Relaxed structures from a DFT study of Li on Si's site in GeSi3 (P-4m2)

They can include metastable forms and reference structures, such as a clean host or a free molecule. Learned potentials proposed many of the starting structures, and made any amorphous part.

A periodic cell (Ge12LiSi35, charge -3), relaxed in r2SCAN:
48
Lattice="-3.8855 -7.7711 -5.4926 3.8855 -7.7711 5.4926 -7.7711 3.8855 5.4926" pbc="T T T"
Si -5.806 -5.832 -2.81
Si -1.929 -9.711 -2.695
Li -1.94 -5.835 -2.697
Si -1.941 -11.665 -1.435
Si -5.811 -7.754 -1.412
Si -1.94 -7.779 -1.432
Si -5.813 -3.911 -1.422
Si -1.927 -3.885 -1.431
Ge -0.039 -11.696 0.016
Ge -7.771 -7.753 -0.012
Ge -3.848 -7.803 -0.004
Ge -0.038 -7.803 -0.001
Ge -7.734 -3.851 0.008
Ge -3.847 -3.852 -0.01
Ge -0.035 -3.83 0.011
Si 0.054 -13.615 1.428
Si -3.912 -9.72 1.419
Si 0.013 -9.731 1.406
Si -7.774 -5.813 1.403
Si -3.876 -5.826 1.372
Si 0.008 -5.817 1.359
Si -7.808 -1.934 1.434
Si -3.879 -1.939 1.43
Si 0.043 -1.918 1.424
Si -1.943 -9.72 2.745
Si -5.816 -5.832 2.742
Si -1.925 -5.822 2.723
Si 1.928 -5.831 2.737
Si -5.84 -1.921 2.711
Si -1.915 -1.928 2.747
Si -5.84 -9.728 2.775
Si 1.921 -9.723 2.792
Si -5.84 -11.67 4.12
Si -5.838 -7.768 4.109
Si -1.945 -7.755 4.07
Si 1.94 -7.774 4.054
Si -5.851 -3.87 4.074
Si -1.942 -3.882 4.081
Si -5.857 0.004 4.089
Ge -3.863 -7.795 5.503
Ge 0.002 -7.774 5.489
Ge 3.846 -7.747 5.505
Ge -3.9 -3.89 5.49
Ge 0.004 -3.894 5.496
Si -3.921 -5.836 6.9
Si -0.022 -5.837 6.907
Si -3.886 -1.936 6.888
Si -1.97 -5.821 8.242

A periodic cell (Ge12LiSi35, charge -1), relaxed in r2SCAN:
48
Lattice="-3.8855 -7.7711 -5.4926 3.8855 -7.7711 5.4926 -7.7711 3.8855 5.4926" pbc="T T T"
Si -5.854 -5.853 -2.82
Si -1.895 -7.511 -1.567
Si -5.804 -3.918 -1.473
Si -1.941 -11.585 -1.426
Si -5.832 -7.757 -1.414
Si -1.957 -3.793 -1.192
Ge -3.822 -7.709 -0.088
Ge -7.714 -3.923 -0.053
Ge -0.037 -11.717 0.016
Ge -3.886 -11.637 -0.02
Ge -0.032 -7.751 -0.047
Ge 0.025 -3.854 0.063
Ge -3.935 -3.845 0.053
Si -0.016 -13.704 1.423
Si -3.876 -9.672 1.35
Si -0.029 -9.732 1.365
Si -7.75 -5.848 1.387
Si -3.893 -5.831 1.413
Si 0.006 -5.839 1.413
Si -7.721 -2.099 1.449
Si -3.878 -1.902 1.443
Si 0.034 -1.899 1.414
Li -9.694 -1.398 2.472
Si 1.898 -9.757 2.739
Si -5.814 -9.712 2.724
Si -1.954 -9.708 2.722
Si -9.681 -5.69 2.729
Si -1.917 -1.932 2.744
Si -5.826 -5.852 2.769
Si -1.945 -5.834 2.752
Si -5.798 -1.948 2.754
Si -5.818 -11.665 4.075
Si -5.842 -7.804 4.12
Si -1.975 -7.786 4.099
Si 1.92 -7.782 4.06
Si -5.815 -3.896 4.097
Si -1.948 -3.886 4.084
Si -5.845 -0.005 4.094
Ge -3.901 -7.868 5.548
Ge -0.014 -7.766 5.482
Ge -3.887 -3.932 5.51
Ge -3.89 -0.026 5.488
Si -3.913 -5.89 6.913
Si -0.041 -5.821 6.882
Si -3.887 -1.968 6.891
Si -1.968 -5.837 8.237
Si -5.828 -1.914 8.237
Ge -3.916 -3.894 10.928

A periodic cell (Ge12LiSi35, charge -1, atomic moments summing to 0.9 μB), relaxed in r2SCAN:
48
Lattice="-3.8855 -7.7711 -5.4926 3.8855 -7.7711 5.4926 -7.7711 3.8855 5.4926" pbc="T T T"
Si -5.88 -5.815 -2.805
Li -1.947 -5.821 -2.717
Si -1.944 -11.653 -1.427
Si -1.937 -7.871 -1.38
Si -5.833 -7.747 -1.442
Si -5.846 -3.885 -1.433
Si -1.939 -3.775 -1.378
Ge -0.027 -15.497 0.002
Ge -0.032 -11.683 0.007
Ge -7.759 -7.756 -0.016
Ge -3.892 -7.765 -0.023
Ge -3.892 -3.865 -0.023
Ge -7.752 -3.837 0.017
Si -3.906 -9.708 1.393
Si -0.016 -9.723 1.382
Si -7.743 -5.813 1.383
Si -3.881 -5.817 1.379
Si -0.001 -5.816 1.369
Si -3.844 -1.921 1.392
Si 0.028 -1.911 1.379
Si -0.03 -13.593 1.457
Si -7.724 -1.927 1.458
Si -1.956 -9.699 2.73
Si 1.918 -9.686 2.719
Si -9.693 -5.836 2.712
Si -5.814 -5.831 2.749
Si -1.935 -5.816 2.722
Si -5.772 -1.928 2.712
Si -1.904 -1.927 2.722
Si -5.834 -9.705 2.755
Si -5.834 -11.638 4.114
Si -5.834 -7.77 4.112
Si -1.957 -7.753 4.069
Si 1.934 -7.753 4.069
Si -5.811 -3.87 4.065
Si -1.939 -3.871 4.061
Si -5.817 0.01 4.069
Ge -3.873 -7.787 5.512
Ge -0.011 -7.754 5.475
Ge -7.766 -3.888 5.469
Ge -3.877 -3.875 5.482
Ge -0.005 -3.874 5.476
Ge -7.762 0.027 5.471
Si -3.901 -5.819 6.884
Si -0.057 -5.814 6.887
Si -3.881 -1.929 6.881
Si -1.978 -5.803 8.247
Si -5.835 -1.932 8.211

A periodic cell (Ge12LiSi35, charge +1), relaxed in r2SCAN:
48
Lattice="-3.8855 -7.7711 -5.4926 3.8855 -7.7711 5.4926 -7.7711 3.8855 5.4926" pbc="T T T"
Si -5.972 -5.842 -2.734
Si -1.937 -7.614 -1.574
Si -1.956 -11.634 -1.402
Si -5.844 -7.774 -1.399
Si -5.843 -3.873 -1.415
Si -1.966 -3.79 -1.327
Ge -3.845 -7.714 -0.081
Ge -0.031 -11.683 0.02
Ge -3.896 -11.636 -0.009
Ge -7.757 -7.794 0.028
Ge -7.76 -3.913 0.024
Ge -3.909 -3.892 0.002
Si -3.885 -9.676 1.359
Si -0.059 -9.702 1.363
Si -7.729 -5.855 1.427
Si -3.884 -5.835 1.415
Si -0.011 -5.839 1.394
Si -7.497 -2.008 1.431
Si -3.803 -1.922 1.407
Si 0.03 -1.928 1.392
Si -0.212 -13.647 1.451
Li -9.685 -1.554 2.173
Si -5.811 -9.702 2.74
Si -1.974 -9.699 2.732
Si 1.888 -9.712 2.694
Si -9.686 -5.783 2.706
Si -1.94 -5.826 2.749
Si -1.886 -1.942 2.741
Si -5.805 -5.852 2.789
Si -5.669 -1.966 2.802
Si -5.821 -11.629 4.113
Si -5.831 -7.808 4.137
Si -1.957 -7.773 4.095
Si 1.908 -7.762 4.1
Si -5.796 -3.91 4.124
Si -1.943 -3.885 4.084
Si -5.802 0.004 4.114
Ge -7.818 -3.855 5.412
Ge -0.022 -7.76 5.501
Ge 3.868 -7.776 5.474
Ge -3.865 -3.902 5.52
Ge -7.768 -0.011 5.471
Ge -3.884 -7.809 5.554
Si -3.899 -5.839 6.926
Si -0.088 -5.804 6.897
Si -3.883 -1.96 6.917
Si -5.84 -1.929 8.218
Si -1.986 -5.824 8.281

A periodic cell (Ge12LiSi35, charge -2, atomic moments summing to 0.5 μB), relaxed in r2SCAN:
48
Lattice="-3.8855 -7.7711 -5.4926 3.8855 -7.7711 5.4926 -7.7711 3.8855 5.4926" pbc="T T T"
Si -5.823 -5.833 -2.827
Li -1.935 -5.705 -2.732
Si -1.94 -11.622 -1.442
Si -5.825 -7.745 -1.424
Si -1.935 -7.713 -1.399
Si -5.823 -3.907 -1.449
Si -1.937 -3.785 -1.297
Ge -0.035 -11.691 -0.007
Ge -3.871 -7.783 -0.013
Ge -0.012 -7.788 -0.002
Ge -7.734 -3.856 -0.02
Ge -3.901 -3.86 0.014
Ge 0.018 -3.838 0.025
Si 0.032 -13.613 1.415
Si -3.905 -9.716 1.397
Si -0.002 -9.737 1.384
Si -7.769 -5.806 1.386
Si -3.886 -5.831 1.391
Si 0.014 -5.821 1.379
Si -7.792 -1.947 1.409
Si -3.877 -1.919 1.423
Si 0.037 -1.897 1.413
Si -5.837 -9.719 2.748
Si -1.945 -9.714 2.726
Si 1.923 -9.732 2.742
Si -5.828 -5.831 2.743
Si -1.928 -5.813 2.723
Si -5.835 -1.924 2.697
Si -1.918 -1.924 2.738
Si -9.697 -5.758 2.764
Si -5.833 -11.662 4.095
Si -5.836 -7.773 4.094
Si -1.946 -7.756 4.054
Si 1.944 -7.774 4.056
Si -5.842 -3.867 4.063
Si -1.943 -3.875 4.074
Si -5.843 0.007 4.064
Ge -3.861 -7.799 5.481
Ge -0.003 -7.769 5.47
Ge 3.859 -7.746 5.477
Ge -3.9 -3.89 5.478
Ge 0.004 -3.883 5.477
Ge -3.891 0.018 5.474
Si -3.908 -5.845 6.878
Si -0.026 -5.83 6.885
Si -3.887 -1.937 6.874
Si -1.969 -5.817 8.223
Si -5.83 -1.924 8.227

A periodic cell (Ge12LiSi35, atomic moments summing to 0.4 μB), relaxed in r2SCAN:
48
Lattice="-3.8855 -7.7711 -5.4926 3.8855 -7.7711 5.4926 -7.7711 3.8855 5.4926" pbc="T T T"
Si -5.911 -5.845 -2.786
Si -1.904 -7.577 -1.618
Si -5.828 -3.898 -1.453
Si -1.944 -11.614 -1.412
Si -5.834 -7.768 -1.421
Si -1.96 -3.693 -1.217
Ge -3.823 -7.709 -0.108
Ge -0.028 -11.707 0.026
Ge -7.738 -3.922 -0.018
Ge -3.937 -3.868 0.032
Si -3.877 -9.671 1.341
Si -0.048 -9.716 1.358
Si -7.736 -5.866 1.391
Si -0.009 -5.852 1.404
Si -3.887 -5.842 1.403
Si -3.847 -1.913 1.422
Si 0.033 -1.919 1.396
Si -0.087 -13.685 1.461
Si -7.633 -2.082 1.468
Li -9.687 -1.398 2.418
Si -5.81 -9.709 2.726
Si -1.968 -9.703 2.724
Si 1.889 -9.696 2.711
Si -9.678 -5.755 2.706
Si -1.904 -1.941 2.735
Si -5.816 -5.857 2.771
Si -1.951 -5.84 2.755
Si -5.737 -1.962 2.78
Si -5.823 -11.648 4.092
Si -5.838 -7.809 4.125
Si -1.978 -7.792 4.108
Si 1.912 -7.752 4.086
Si -5.799 -3.912 4.109
Si -1.945 -3.889 4.077
Si -5.819 -0.006 4.1
Ge -7.814 -3.863 5.413
Ge -0.024 -7.761 5.494
Ge 3.861 -7.769 5.462
Ge -3.87 -3.927 5.514
Ge -0.007 -3.867 5.474
Ge -7.744 0.003 5.522
Ge -3.872 -0.037 5.495
Ge -3.909 -7.852 5.568
Si -3.904 -5.871 6.922
Si -0.067 -5.813 6.887
Si -3.884 -1.972 6.899
Si -5.834 -1.917 8.224
Si -1.975 -5.831 8.262

A periodic cell (Ge12LiSi35, atomic moments summing to 1.3 μB), relaxed in r2SCAN:
48
Lattice="-3.8855 -7.7711 -5.4926 3.8855 -7.7711 5.4926 -7.7711 3.8855 5.4926" pbc="T T T"
Si -5.844 -5.822 -2.762
Si -1.949 -11.652 -1.417
Si -1.963 -7.855 -1.357
Si -5.833 -7.757 -1.411
Si -5.821 -3.879 -1.423
Si -1.956 -3.801 -1.375
Ge -3.888 -11.642 -0.008
Ge -0.009 -11.635 -0.012
Ge -7.775 -7.757 -0.009
Ge -3.903 -7.774 0.007
Ge -0.014 -7.77 -0.002
Ge -7.769 -3.897 -0.025
Ge -3.89 -3.865 -0.001
Ge -0.013 -3.858 -0.006
Si -7.596 -1.922 1.276
Si -0.076 -13.593 1.352
Si -3.903 -9.714 1.409
Si -0.003 -9.711 1.407
Si -7.768 -5.822 1.398
Si -3.886 -5.817 1.39
Si 0 -5.811 1.384
Si -3.872 -1.922 1.404
Si 0.006 -1.923 1.408
Si -5.841 -9.709 2.745
Si -1.953 -9.702 2.739
Si 1.932 -9.699 2.741
Si -9.711 -5.822 2.735
Si -5.825 -5.815 2.74
Si -1.937 -5.804 2.727
Li -9.634 -1.952 2.717
Si -1.931 -1.925 2.746
Si -5.798 -1.923 2.764
Si -5.842 -11.647 4.083
Si -5.837 -7.761 4.076
Si 1.932 -7.755 4.078
Si -1.934 -7.746 4.06
Si -5.836 -3.879 4.087
Si -1.943 -3.871 4.078
Si -5.84 0.027 4.09
Ge -0.006 -7.757 5.487
Ge 3.876 -7.775 5.48
Ge -3.88 -7.726 5.459
Ge -3.888 -3.871 5.484
Si -3.896 -5.808 6.889
Si -0.022 -5.814 6.883
Si -3.891 -1.93 6.882
Si -1.955 -5.814 8.233
Si -5.833 -1.931 8.223

A periodic cell (Ge12LiSi35, charge -3), relaxed in r2SCAN:
48
Lattice="-3.8855 -7.7711 -5.4926 3.8855 -7.7711 5.4926 -7.7711 3.8855 5.4926" pbc="T T T"
Si -1.95 -9.69 -2.747
Si -5.842 -5.838 -2.75
Si -1.948 -5.807 -2.746
Si -1.892 -11.626 -1.41
Si -5.859 -7.746 -1.416
Si -1.896 -7.725 -1.421
Si -5.873 -3.921 -1.413
Si -1.899 -3.907 -1.413
Ge -0.015 -15.467 0.025
Ge -3.856 -11.673 0
Ge 0.005 -11.723 0.025
Ge -3.876 -7.769 -0.033
Ge 0.003 -7.776 0.034
Ge -7.79 -3.855 0.017
Ge -3.877 -3.876 -0.038
Ge 0.004 -3.865 0.037
Si -0.007 -9.754 1.346
Li -0.008 -13.592 1.419
Si -3.895 -9.71 1.39
Si -7.77 -5.821 1.399
Si -3.875 -5.816 1.37
Si 0.021 -5.825 1.407
Si -3.858 -1.948 1.392
Si 0.029 -1.895 1.353
Si -7.785 -1.933 1.457
Si -1.94 -9.737 2.732
Si 1.904 -9.741 2.724
Si -5.803 -5.822 2.73
Si -1.939 -5.836 2.744
Si -5.804 -1.934 2.733
Si -1.907 -1.929 2.732
Si -5.83 -9.716 2.761
Si 1.936 -5.84 2.782
Si -5.869 -11.682 4.092
Si -1.942 -7.793 4.086
Si 1.983 -7.825 4.073
Si -5.866 -7.745 4.081
Si -5.826 -3.878 4.085
Si -1.922 -3.879 4.079
Si -5.828 0.004 4.089
Ge -3.903 -7.788 5.488
Ge 0.029 -7.774 5.478
Ge -3.877 -3.89 5.495
Ge -3.884 -0.022 5.513
Si -3.911 -5.845 6.89
Si 0.003 -5.849 6.916
Si -3.902 -1.956 6.917
Si -1.949 -5.828 8.211

A periodic cell (Ge12LiSi35, charge -1), relaxed in r2SCAN:
48
Lattice="-3.8855 -7.7711 -5.4926 3.8855 -7.7711 5.4926 -7.7711 3.8855 5.4926" pbc="T T T"
Si -1.937 -9.664 -2.736
Si -5.887 -5.883 -2.732
Si -1.974 -11.644 -1.452
Si -5.878 -7.761 -1.368
Si -1.898 -7.746 -1.377
Si -5.865 -3.946 -1.4
Si -1.91 -3.914 -1.382
Ge -3.882 -7.765 -0.02
Ge 0.012 -7.826 0.03
Ge -7.768 -3.861 0.03
Ge -3.886 -3.879 -0.021
Ge -0.006 -3.82 0.036
Si 0.002 -9.838 1.42
Si -3.877 -9.717 1.371
Si -7.774 -5.823 1.413
Si -3.873 -5.823 1.385
Si -0.006 -5.831 1.409
Si -3.862 -1.954 1.417
Si 0.011 -1.809 1.426
Si -7.751 -1.939 1.47
Li 0.002 -13.347 1.596
Si -1.954 -9.768 2.747
Si -5.809 -9.72 2.718
Si -5.807 -5.803 2.719
Si 1.915 -5.845 2.748
Si 1.934 -9.762 2.756
Si -1.944 -5.849 2.754
Si -9.652 -1.956 2.777
Si -5.799 -1.935 2.76
Si -1.93 -1.926 2.767
Si -5.795 -7.76 4.037
Si -5.828 -11.637 4.099
Si -1.944 -7.808 4.093
Si 1.92 -7.783 4.094
Si -5.821 -3.89 4.1
Si -1.924 -3.896 4.089
Si -5.835 0.012 4.115
Ge -7.765 -7.809 5.319
Ge -7.782 -11.519 5.458
Ge -3.89 -7.8 5.506
Ge -0.013 -7.78 5.514
Ge -3.875 -3.896 5.497
Ge 0.01 -3.915 5.506
Ge -3.903 -0.023 5.539
Si -3.91 -5.843 6.898
Si -0.033 -5.842 6.946
Si -3.906 -1.967 6.919
Si -1.981 -5.829 8.241

A periodic cell (Ge12LiSi35, charge -1, atomic moments summing to 1 μB), relaxed in r2SCAN:
48
Lattice="-3.8855 -7.7711 -5.4926 3.8855 -7.7711 5.4926 -7.7711 3.8855 5.4926" pbc="T T T"
Si -5.984 -5.834 -2.728
Si -1.931 -11.646 -1.416
Si -5.839 -7.764 -1.42
Si -1.894 -7.741 -1.413
Si -5.844 -3.901 -1.418
Si -1.902 -3.913 -1.414
Ge -0.016 -15.508 -0.017
Ge -7.767 -7.779 0.01
Ge -3.868 -7.761 -0.035
Ge 0.011 -7.79 0.016
Ge -7.767 -3.871 0.012
Ge -3.867 -3.892 -0.035
Si -0.005 -9.756 1.404
Si -3.893 -9.707 1.376
Si -7.756 -5.828 1.4
Si -3.88 -5.827 1.38
Si 0.01 -5.829 1.403
Si -3.847 -1.953 1.381
Si -7.721 -1.936 1.44
Si 0.039 -1.895 1.397
Li -0.022 -13.584 1.543
Si -5.827 -9.714 2.74
Si -1.955 -9.721 2.733
Si 1.923 -9.741 2.747
Si -5.808 -5.828 2.742
Si -1.94 -5.833 2.736
Si -9.623 -1.94 2.74
Si -5.773 -1.946 2.735
Si -1.913 -1.936 2.727
Si -9.694 -5.801 2.751
Si 1.939 -5.834 2.752
Si -5.838 -11.653 4.096
Si -5.834 -7.773 4.089
Si -1.951 -7.779 4.08
Si 1.944 -7.789 4.078
Si -5.819 -3.887 4.087
Si -1.937 -3.883 4.07
Si -5.82 -0.001 4.083
Ge -7.779 -7.783 5.469
Ge -3.887 -7.785 5.501
Ge -0.002 -7.778 5.48
Ge -3.878 -3.891 5.491
Ge 0.001 -3.885 5.478
Ge -7.757 0.022 5.505
Si -3.918 -5.836 6.891
Si -0.071 -5.831 6.884
Si -3.894 -1.953 6.898
Si -1.987 -5.825 8.236

A periodic cell (Ge12LiSi35, charge +1), relaxed in r2SCAN:
48
Lattice="-3.8855 -7.7711 -5.4926 3.8855 -7.7711 5.4926 -7.7711 3.8855 5.4926" pbc="T T T"
Li -3.951 -5.585 -3.492
Si -6.194 -5.859 -2.646
Si -1.944 -11.674 -1.407
Si -5.833 -7.802 -1.418
Si -1.9 -7.786 -1.4
Si -5.822 -3.894 -1.432
Si -1.916 -3.91 -1.421
Ge -3.87 -7.759 -0.034
Ge -7.766 -3.901 -0.011
Ge -3.868 -3.913 -0.032
Ge 0 -15.371 0.083
Si -3.897 -9.713 1.364
Si -7.747 -5.846 1.392
Si -3.881 -5.842 1.388
Si 0.01 -5.835 1.411
Si -3.838 -1.958 1.365
Si -7.648 -1.945 1.396
Si 0.039 -1.875 1.423
Si -0.005 -9.768 1.459
Si -5.822 -9.72 2.723
Si -1.975 -9.714 2.727
Si -9.676 -5.818 2.745
Si -5.814 -5.837 2.735
Si -1.938 -5.837 2.728
Si -5.749 -1.961 2.733
Si -1.92 -1.954 2.716
Si 1.936 -9.715 2.78
Si -9.488 -1.976 2.751
Si -5.856 -11.622 4.124
Si -5.809 -7.796 4.085
Si -1.953 -7.773 4.072
Si 1.955 -7.741 4.139
Si -5.805 -3.905 4.08
Si -1.942 -3.895 4.063
Si -5.821 -0.004 4.068
Ge -7.763 -7.779 5.438
Ge -3.875 -7.776 5.497
Ge -0.024 -7.78 5.481
Ge -7.743 -3.915 5.482
Ge -3.875 -3.897 5.484
Ge -0.013 -3.878 5.466
Ge -7.749 0.022 5.478
Ge -3.898 -0.019 5.495
Si -3.946 -5.831 6.892
Si -0.165 -5.819 6.863
Si -3.89 -1.968 6.894
Si -5.826 -1.953 8.232
Si -2.052 -5.811 8.26

A periodic cell (Ge12LiSi35, charge +1, atomic moments summing to 0.9 μB), relaxed in r2SCAN:
48
Lattice="-3.8855 -7.7711 -5.4926 3.8855 -7.7711 5.4926 -7.7711 3.8855 5.4926" pbc="T T T"
Li -3.888 -5.646 -3.679
Si -6.116 -5.858 -2.6
Si -1.95 -11.67 -1.449
Si -5.85 -7.816 -1.377
Si -1.916 -7.817 -1.373
Si -5.846 -3.874 -1.396
Si -1.931 -3.85 -1.375
Ge -3.881 -7.764 -0.015
Ge -7.793 -3.891 -0.002
Ge -3.89 -3.895 -0.008
Si 0.003 -9.827 1.412
Si -3.881 -9.726 1.356
Si -7.763 -5.833 1.391
Si -3.878 -5.835 1.389
Si -0.002 -5.833 1.391
Si -7.701 -1.937 1.374
Si -3.865 -1.946 1.384
Si 0.014 -1.825 1.403
Si -5.812 -9.722 2.696
Si -1.953 -9.733 2.714
Si -9.7 -5.814 2.722
Si -5.819 -5.823 2.715
Si -1.937 -5.838 2.728
Si -5.785 -1.942 2.739
Si -1.931 -1.943 2.724
Si -9.418 -1.949 2.915
Si -5.806 -7.785 4.039
Si -5.84 -11.636 4.071
Si -1.938 -7.788 4.059
Si 1.937 -7.763 4.078
Si -5.813 -3.898 4.07
Si -1.931 -3.893 4.061
Si -5.826 0.009 4.072
Ge -7.758 -7.846 5.373
Ge -7.774 -11.503 5.457
Ge -3.881 -7.777 5.461
Ge -0.007 -7.789 5.467
Ge -7.738 -3.934 5.49
Ge -3.873 -3.895 5.468
Ge 0.008 -3.89 5.456
Ge -7.751 0.049 5.494
Ge -3.91 -0.019 5.511
Si -3.907 -5.84 6.864
Si -0.079 -5.833 6.851
Si -3.894 -1.971 6.887
Si -5.824 -5.844 8.22
Si -1.993 -5.826 8.221
Si -5.841 -1.957 8.207

A periodic cell (Ge12LiSi35, charge -2, atomic moments summing to 0.5 μB), relaxed in r2SCAN:
48
Lattice="-3.8855 -7.7711 -5.4926 3.8855 -7.7711 5.4926 -7.7711 3.8855 5.4926" pbc="T T T"
Si -5.855 -5.837 -2.744
Si -1.927 -11.641 -1.438
Si -5.86 -7.745 -1.408
Si -1.894 -7.731 -1.413
Si -5.869 -3.923 -1.406
Si -1.903 -3.908 -1.402
Ge -3.874 -7.767 -0.037
Ge 0.008 -7.816 0.023
Ge -7.776 -3.856 0.024
Ge -3.879 -3.879 -0.033
Ge 0.005 -3.847 0.024
Si -0.004 -9.814 1.371
Si -3.881 -9.715 1.368
Si -7.766 -5.825 1.399
Si -3.872 -5.823 1.373
Si 0.008 -5.836 1.39
Si -3.858 -1.952 1.394
Si 0.027 -1.863 1.383
Li -0.001 -13.632 1.453
Si -7.77 -1.933 1.458
Si 1.919 -9.759 2.723
Si -5.816 -9.72 2.723
Si -1.944 -9.749 2.732
Si -9.707 -5.793 2.745
Si -5.803 -5.823 2.724
Si -1.935 -5.839 2.74
Si 1.928 -5.841 2.744
Si -5.799 -1.939 2.736
Si -1.916 -1.921 2.738
Si -9.692 -1.926 2.752
Si 1.94 -7.811 4.049
Si -5.822 -11.674 4.061
Si -5.833 -7.765 4.058
Si -1.935 -7.797 4.078
Si -5.823 -3.888 4.083
Si -1.92 -3.882 4.072
Si -5.825 0.003 4.09
Ge -7.767 -7.868 5.436
Ge -3.889 -7.797 5.483
Ge 0.016 -7.778 5.486
Ge -3.874 -3.896 5.484
Ge 0.023 -3.91 5.486
Ge -3.884 -0.019 5.512
Si -3.906 -5.849 6.88
Si -0.001 -5.847 6.917
Si -3.899 -1.962 6.9
Si -1.954 -5.842 8.203
Ge -3.89 -3.844 10.898

A periodic cell (Ge12LiSi35, atomic moments summing to 0.4 μB), relaxed in r2SCAN:
48
Lattice="-3.8855 -7.7711 -5.4926 3.8855 -7.7711 5.4926 -7.7711 3.8855 5.4926" pbc="T T T"
Si -6.118 -5.873 -2.595
Si -1.964 -11.648 -1.461
Si -5.835 -7.823 -1.363
Si -1.87 -7.754 -1.381
Si -5.829 -3.887 -1.386
Si -1.888 -3.928 -1.397
Ge -0.007 -15.352 0.013
Ge -3.845 -7.772 -0.02
Ge -7.773 -3.875 0.022
Ge -3.849 -3.897 -0.017
Ge 0.014 -3.825 0.023
Si 0.019 -9.824 1.424
Si -3.877 -9.724 1.371
Si -7.756 -5.83 1.409
Si -3.872 -5.838 1.388
Si 0.004 -5.831 1.401
Si -3.861 -1.957 1.401
Si 0.03 -1.817 1.413
Si -7.745 -1.942 1.452
Li -0.11 -13.299 1.752
Si -5.809 -9.718 2.718
Si -1.943 -9.74 2.725
Si -9.694 -5.78 2.749
Si -5.805 -5.82 2.731
Si -1.936 -5.847 2.74
Si 1.925 -5.841 2.734
Si -5.794 -1.946 2.745
Si -1.918 -1.949 2.732
Si 1.95 -9.755 2.766
Si -9.657 -1.974 2.755
Si -5.838 -11.627 4.108
Si -5.805 -7.779 4.062
Si -1.948 -7.795 4.08
Si 1.945 -7.766 4.098
Si -5.812 -3.895 4.091
Si -1.933 -3.9 4.073
Si -5.823 0.001 4.098
Ge -7.784 -7.828 5.355
Ge -3.882 -7.797 5.502
Ge -0.011 -7.794 5.485
Ge -7.738 -3.937 5.517
Ge -3.872 -3.896 5.489
Ge 0.007 -3.891 5.469
Ge -3.897 -0.017 5.526
Si -3.912 -5.84 6.89
Si -0.093 -5.834 6.876
Si -3.892 -1.969 6.907
Si -1.999 -5.822 8.254

A periodic cell (Ge12LiSi35, charge +1, atomic moments summing to 0.9 μB), relaxed in r2SCAN:
48
Lattice="-3.8855 -7.7711 -5.4926 3.8855 -7.7711 5.4926 -7.7711 3.8855 5.4926" pbc="T T T"
Li -3.898 -5.861 -3.753
Si -6.123 -5.867 -2.617
Si -1.971 -11.702 -1.452
Si -5.87 -7.835 -1.395
Si -1.946 -7.844 -1.387
Si -5.874 -3.892 -1.399
Si -1.96 -3.874 -1.38
Ge -3.908 -7.794 -0.024
Ge -7.82 -3.922 -0.009
Ge -3.918 -3.922 -0.014
Si -3.904 -9.756 1.345
Si -0.028 -9.856 1.397
Si -7.784 -5.865 1.383
Si -3.906 -5.865 1.382
Si -0.03 -5.864 1.378
Si -7.735 -1.966 1.365
Si -3.89 -1.974 1.375
Si -0.008 -1.872 1.396
Si -5.838 -9.753 2.683
Si -1.978 -9.755 2.706
Si 1.916 -9.764 2.708
Si -5.845 -5.856 2.714
Si -1.964 -5.865 2.717
Si 1.903 -5.869 2.701
Si -9.721 -5.847 2.713
Si -5.814 -1.977 2.725
Si -1.957 -1.968 2.713
Si -9.457 -1.968 2.905
Si -5.852 -11.68 4.044
Si -5.845 -7.823 4.038
Si -1.959 -3.919 4.049
Si -1.966 -7.812 4.051
Si 1.907 -7.801 4.051
Si -5.84 -3.928 4.064
Si -5.848 -0.027 4.057
Ge -7.791 -7.884 5.389
Ge -3.911 -7.807 5.448
Ge -0.02 -3.922 5.444
Ge -0.029 -7.821 5.453
Ge -7.77 -3.963 5.478
Ge -3.899 -3.922 5.459
Ge -7.773 0.013 5.477
Ge -3.931 -0.044 5.494
Si -0.092 -5.865 6.836
Si -3.932 -5.87 6.852
Si -3.918 -1.996 6.874
Si -2.008 -5.867 8.198
Ge -3.908 -3.827 10.895

A periodic cell (Ge12LiSi35, atomic moments summing to 0.4 μB), relaxed in r2SCAN:
48
Lattice="-3.8855 -7.7711 -5.4926 3.8855 -7.7711 5.4926 -7.7711 3.8855 5.4926" pbc="T T T"
Si -6.166 -5.852 -2.549
Si -1.955 -11.651 -1.476
Si -5.833 -7.817 -1.364
Si -1.873 -7.743 -1.404
Si -5.838 -3.867 -1.375
Si -1.896 -3.915 -1.399
Ge -3.839 -7.764 -0.029
Ge -7.783 -3.86 0.026
Ge -3.855 -3.89 -0.017
Si 0.009 -9.835 1.396
Si -3.873 -9.719 1.356
Si -7.761 -5.827 1.396
Si -3.876 -5.835 1.384
Si 0 -5.833 1.381
Si -3.873 -1.95 1.396
Si -7.77 -1.927 1.45
Si 0.025 -1.816 1.397
Li -0.163 -13.461 1.687
Si -5.805 -9.719 2.697
Si -1.942 -9.739 2.713
Si -9.698 -5.779 2.736
Si -5.812 -5.822 2.722
Si -1.935 -5.839 2.728
Si -9.694 -1.949 2.744
Si -5.809 -1.941 2.737
Si -1.925 -1.935 2.72
Si -5.807 -7.785 4.048
Si -5.819 -11.638 4.07
Si -1.939 -7.791 4.064
Si 1.931 -7.78 4.054
Si -5.811 -3.894 4.077
Si -1.925 -3.89 4.06
Si -5.821 0.008 4.082
Ge -7.776 -11.518 5.417
Ge -7.78 -7.869 5.358
Ge -3.879 -7.798 5.478
Ge -0.001 -7.797 5.469
Ge -7.741 -3.94 5.495
Ge -3.868 -3.893 5.471
Ge 0.018 -3.886 5.454
Ge -3.899 -0.018 5.517
Ge -7.757 0.062 5.497
Si -3.915 -5.842 6.866
Si -0.079 -5.834 6.851
Si -3.894 -1.971 6.894
Si -5.831 -5.879 8.225
Si -1.993 -5.829 8.217
Si -5.85 -1.956 8.205
